Relaxed structures from a DFT study of one Na atom on free-standing monolayer h-BN with a single N vacancy

They can include metastable forms and reference structures, such as a clean host or a free molecule. Learned potentials proposed many of the starting structures, and made any amorphous part.

A slab (B36N35Na), relaxed in r2SCAN+rVV10:
72
Lattice="14.9964 0 0 -7.4982 12.9873 0 0 0 14" pbc="T T F"
B 1.201 0.65 5.679
B 3.743 0.695 5.843
N 1.246 2.097 5.821
N 3.764 2.136 5.812
B 2.504 2.836 5.837
B 3.761 9.349 5.839
N 3.752 10.788 5.807
B 2.51 11.515 5.846
B 5.002 11.511 5.827
N -5.021 12.96 5.829
B 6.263 0.697 5.905
B 8.781 0.694 5.938
N 6.273 2.142 5.908
B 5.019 2.861 5.871
N 2.515 4.287 5.895
N 5.024 4.307 5.903
B 3.767 5.02 5.897
N 3.772 6.47 5.904
B 2.514 7.181 5.906
B 5.024 7.204 5.927
N 2.512 8.625 5.871
N 5.027 8.656 5.895
B 1.26 9.348 5.9
N 1.259 10.794 5.876
N 6.269 10.861 5.946
B 0.01 11.518 5.915
N -2.494 12.966 5.905
N 0.022 12.963 5.914
N 2.541 12.958 5.906
B 11.313 0.681 5.981
N 8.784 2.137 6.007
B 7.529 2.863 5.978
N 7.527 4.31 6.026
B 1.265 5.008 5.97
B 6.275 5.035 5.974
N 1.266 6.457 5.965
N 6.275 6.485 5.998
B 0.015 7.18 6.024
N 0.011 8.627 5.984
B -1.24 9.354 6.028
B 6.28 9.406 5.966
N -1.24 10.799 5.973
B -2.494 11.523 5.979
N 5.068 12.931 5.965
N 11.298 2.114 6.135
B 0.026 2.825 6.057
B 10.043 2.849 6.1
N 0.025 4.28 6.071
B -1.22 5.005 6.147
B 8.778 5.032 6.112
N -1.231 6.457 6.123
B 7.521 7.22 6.092
N -2.489 8.636 6.127
N 7.512 8.675 6.124
N -3.744 10.812 6.079
B -5.002 11.54 6.063
B 13.948 0.516 6.248
B 12.579 2.791 6.212
N -2.455 4.262 6.21
N 10.03 4.297 6.156
B 11.287 5.008 6.193
N -3.73 6.468 6.199
N 8.767 6.484 6.154
B -2.481 7.188 6.157
B 10.012 7.216 6.192
N -5.002 8.676 6.211
B -3.74 9.372 6.152
B 8.739 9.445 6.208
B 7.458 11.779 6.223
N -1.156 2.04 6.265
N -6.275 10.913 6.263
Na 5.904 11.998 8.321

A slab (B36N35Na), relaxed in r2SCAN+rVV10:
72
Lattice="14.9964 0 0 -7.4982 12.9873 0 0 0 14" pbc="T T F"
N 13.821 2.033 5.728
N 12.516 4.273 5.75
N 8.67 10.954 5.73
B 13.883 0.509 5.756
B 12.554 2.801 5.762
N 10.004 4.317 5.816
B -1.244 5.018 5.794
B 11.261 5.026 5.765
N -1.262 6.473 5.808
N 8.74 6.506 5.812
N 11.236 6.488 5.752
B -2.511 7.209 5.78
B 9.982 7.24 5.764
N -2.524 8.659 5.813
N 9.958 8.704 5.751
B -3.776 9.402 5.8
B 8.703 9.473 5.761
B 7.381 11.768 5.752
N 11.272 2.132 5.863
B 0.014 2.829 5.938
B 10.016 2.869 5.878
N -0.001 4.29 5.882
N 7.502 4.332 5.947
B 8.752 5.053 5.854
B -0.017 7.198 5.897
B 7.493 7.24 5.871
N -0.023 8.646 5.937
N 7.482 8.696 5.855
B -1.274 9.375 5.903
N -3.785 10.843 5.891
B -5.042 11.586 5.944
B 8.749 0.714 6.022
B 11.272 0.699 6.003
N 8.757 2.158 5.971
B 7.503 2.885 5.995
B 1.238 5.025 5.972
B 6.25 5.056 5.989
N 1.234 6.474 5.96
N 3.742 6.49 6.03
N 6.247 6.506 5.96
B 2.482 7.198 6.013
B 4.992 7.22 6.012
N 2.477 8.642 6.044
N 4.991 8.669 6.05
B 1.225 9.366 6.014
B 6.24 9.412 5.995
N -1.275 10.82 5.971
B -2.528 11.548 5.983
B -0.024 11.538 6.023
N -0.008 12.983 6.041
N 4.981 0.002 6.075
B 6.237 0.72 6.063
N 6.25 2.166 6.073
B 4.996 2.885 6.117
N 2.492 4.314 6.063
N 5 4.331 6.066
B 3.742 5.043 6.052
B 3.725 9.363 6.075
N 1.224 10.812 6.05
N 3.713 10.802 6.112
N 6.229 10.864 6.062
B 2.473 11.532 6.08
B 4.955 11.519 6.075
N 2.504 12.976 6.058
N 5.025 12.95 6.068
B 3.726 0.72 6.18
N 3.747 2.164 6.211
B 2.487 2.868 6.173
N 2.468 0.001 6.259
N 1.235 2.139 6.253
B 1.228 0.712 6.579
Na 6.849 12.61 8.272

A slab (B36N35Na), relaxed in r2SCAN+rVV10:
72
Lattice="14.9964 0 0 -7.4982 12.9873 0 0 0 14" pbc="T T F"
Na -0.005 0.762 5.73
B 7.498 11.568 7.418
N 6.264 10.848 7.735
N 8.731 10.847 7.738
N 7.498 8.659 7.786
B 6.258 9.398 7.814
B 8.737 9.398 7.819
N -1.206 2.158 7.932
N 1.203 2.157 7.923
B -0.001 2.934 7.914
N -2.488 4.328 7.944
N 2.486 4.328 7.926
N -0.001 4.367 7.868
B -1.253 5.077 7.906
B 1.251 5.077 7.896
N -1.254 6.519 7.927
N 1.252 6.519 7.917
N 3.748 6.499 7.942
N 6.247 6.49 7.932
N 8.747 6.49 7.942
B 2.505 7.237 7.949
B 5.002 7.223 7.929
B 7.497 7.216 7.887
B 9.993 7.223 7.944
N 5.008 8.67 7.914
N 9.987 8.67 7.925
B 2.466 2.873 7.989
B 12.528 2.874 8.004
N 4.987 4.322 8.035
B 6.243 5.045 8.016
B 8.751 5.045 8.026
B 3.741 5.051 7.968
B 11.254 5.051 7.987
N -3.75 6.5 7.961
B -2.506 7.237 7.963
B -0.001 7.241 7.951
N -2.51 8.68 8.011
N -0.001 8.682 8.026
N 2.508 8.68 8
B -3.767 9.401 8.008
B 3.765 9.401 7.998
B 5.055 11.559 8.049
N 3.707 2.158 8.139
B 4.974 2.877 8.13
B 10.021 2.877 8.143
N 7.497 4.323 8.072
N 10.008 4.322 8.053
B -1.258 9.401 8.071
B 1.256 9.401 8.066
N -3.784 10.841 8.1
N 3.782 10.841 8.095
B -5.056 11.559 8.051
N 4.939 0.009 8.245
N 7.497 0.01 8.245
N 10.055 0.009 8.249
B 0.996 0.707 8.241
B 3.646 0.712 8.235
B 6.219 0.72 8.238
B 8.776 0.72 8.241
B 11.349 0.712 8.243
B 13.999 0.707 8.246
N 6.233 2.164 8.198
N 8.761 2.164 8.204
N 11.287 2.158 8.154
B 7.497 2.879 8.164
N -1.263 10.842 8.167
N 1.262 10.841 8.165
B -2.532 11.554 8.189
B -0.001 11.555 8.203
B 2.53 11.554 8.188
N -5.151 12.986 8.267
N 5.15 12.985 8.27

A slab (B36N35Na), relaxed in r2SCAN+rVV10:
72
Lattice="14.9964 0 0 -7.4982 12.9873 0 0 0 14" pbc="T T F"
Na 6.852 12.628 5.732
B 1.245 0.73 7.419
N 2.486 0.018 7.732
N 1.253 2.156 7.746
B 3.745 0.737 7.81
N 3.765 2.181 7.784
B 2.506 2.885 7.827
N 5 0.019 7.911
N 7.51 0.013 7.945
N 10.022 0.005 7.933
B 6.256 0.737 7.924
N 6.269 2.182 7.916
B 5.015 2.902 7.878
N 2.511 4.33 7.944
N 5.019 4.347 7.937
B 3.744 9.38 7.937
N 3.732 10.819 7.897
N 6.247 10.879 7.946
B 2.492 11.549 7.92
B 4.974 11.535 7.929
N 5.046 12.966 7.926
B 8.769 0.73 7.965
B 11.292 0.715 7.988
N 8.777 2.175 8.016
B 7.523 2.901 7.994
N 7.522 4.348 8.046
B 1.257 5.042 8.035
B 3.761 5.059 7.956
B 6.269 5.073 8.012
N 1.253 6.491 8.049
N 3.761 6.506 7.983
N 6.266 6.522 8.045
B 2.501 7.215 7.999
B 5.011 7.237 7.999
N 2.496 8.659 7.968
N 5.009 8.685 7.963
B 1.244 9.383 7.992
B 6.259 9.428 8.013
N -1.257 10.837 8.019
N 1.243 10.829 7.95
B -5.023 11.603 8.046
B -2.51 11.565 8.004
B -0.005 11.555 7.969
N 11.291 2.149 8.125
B 0.033 2.847 8.061
B 10.036 2.886 8.109
N 0.018 4.307 8.119
B 8.772 5.07 8.137
B 0.003 7.215 8.106
B 7.512 7.256 8.13
N -0.004 8.662 8.066
N 7.501 8.712 8.148
B -1.255 9.392 8.092
N -3.766 10.859 8.096
B 13.905 0.525 8.24
B 12.574 2.818 8.229
N -2.461 4.29 8.241
N 10.023 4.333 8.171
B -1.226 5.035 8.202
B 11.28 5.042 8.224
N -3.741 6.504 8.236
N -1.243 6.489 8.188
N 8.759 6.522 8.181
B -2.492 7.226 8.211
B 10.002 7.256 8.226
N -5.019 8.72 8.239
N -2.506 8.676 8.177
B -3.757 9.419 8.188
B 8.722 9.489 8.235
N -1.156 2.05 8.268
N -6.306 10.971 8.266
B 7.4 11.784 8.251

A slab (B36N35Na), relaxed in r2SCAN+rVV10:
72
Lattice="14.9964 0 0 -7.4982 12.9873 0 0 0 14" pbc="T T F"
Na -6.853 12.608 5.732
B 13.743 0.715 7.417
N 12.502 0.006 7.73
N 13.735 2.143 7.738
B 11.243 0.725 7.804
N 11.222 2.169 7.772
B 12.482 2.873 7.813
N 7.477 0.001 7.929
N 9.987 0.007 7.903
B 8.731 0.725 7.912
N 8.718 2.17 7.906
B 9.972 2.89 7.864
N 9.968 4.336 7.915
N 12.476 4.318 7.92
B 11.226 5.047 7.928
N 11.226 6.495 7.947
N -2.505 8.647 7.925
N 9.977 8.674 7.928
B -3.754 9.368 7.898
N -3.742 10.808 7.862
N -1.253 10.817 7.915
N -6.258 10.87 7.921
B -4.984 11.524 7.906
B -2.502 11.538 7.89
B -0.005 11.543 7.945
N -5.055 12.955 7.916
N -2.534 12.981 7.916
B 3.695 0.704 7.98
B 6.218 0.719 7.952
N 6.21 2.163 8.012
B 7.464 2.89 7.987
N 7.466 4.337 8.039
B -1.266 5.03 8.012
B 8.718 5.061 7.995
N -1.262 6.479 8.017
N 8.721 6.511 8.024
B -2.51 7.203 7.961
B 9.975 7.226 7.967
N -0.006 8.65 8.035
B -1.254 9.371 7.954
B 8.727 9.418 7.989
N 1.247 10.825 8
B 2.5 11.553 7.994
B 5.014 11.59 8.046
N 3.696 2.137 8.128
B -0.042 2.834 8.055
B 4.952 2.874 8.111
N -0.028 4.295 8.108
B 6.216 5.058 8.138
B -0.012 7.203 8.081
B 7.475 7.245 8.119
N 7.486 8.701 8.135
B 1.245 9.38 8.072
N 3.756 10.848 8.094
B 1.083 0.512 8.238
B 2.413 2.805 8.233
N 2.452 4.278 8.246
N 4.964 4.321 8.179
B 1.216 5.022 8.197
B 3.707 5.03 8.231
N 1.233 6.478 8.177
N 3.732 6.493 8.242
N 6.228 6.511 8.182
B 2.483 7.214 8.208
B 4.986 7.245 8.231
N 2.496 8.664 8.17
N 5.01 8.709 8.243
B 3.747 9.407 8.188
B 6.265 9.478 8.233
B 7.587 11.775 8.241
N 1.147 2.038 8.268
N 6.297 10.959 8.265
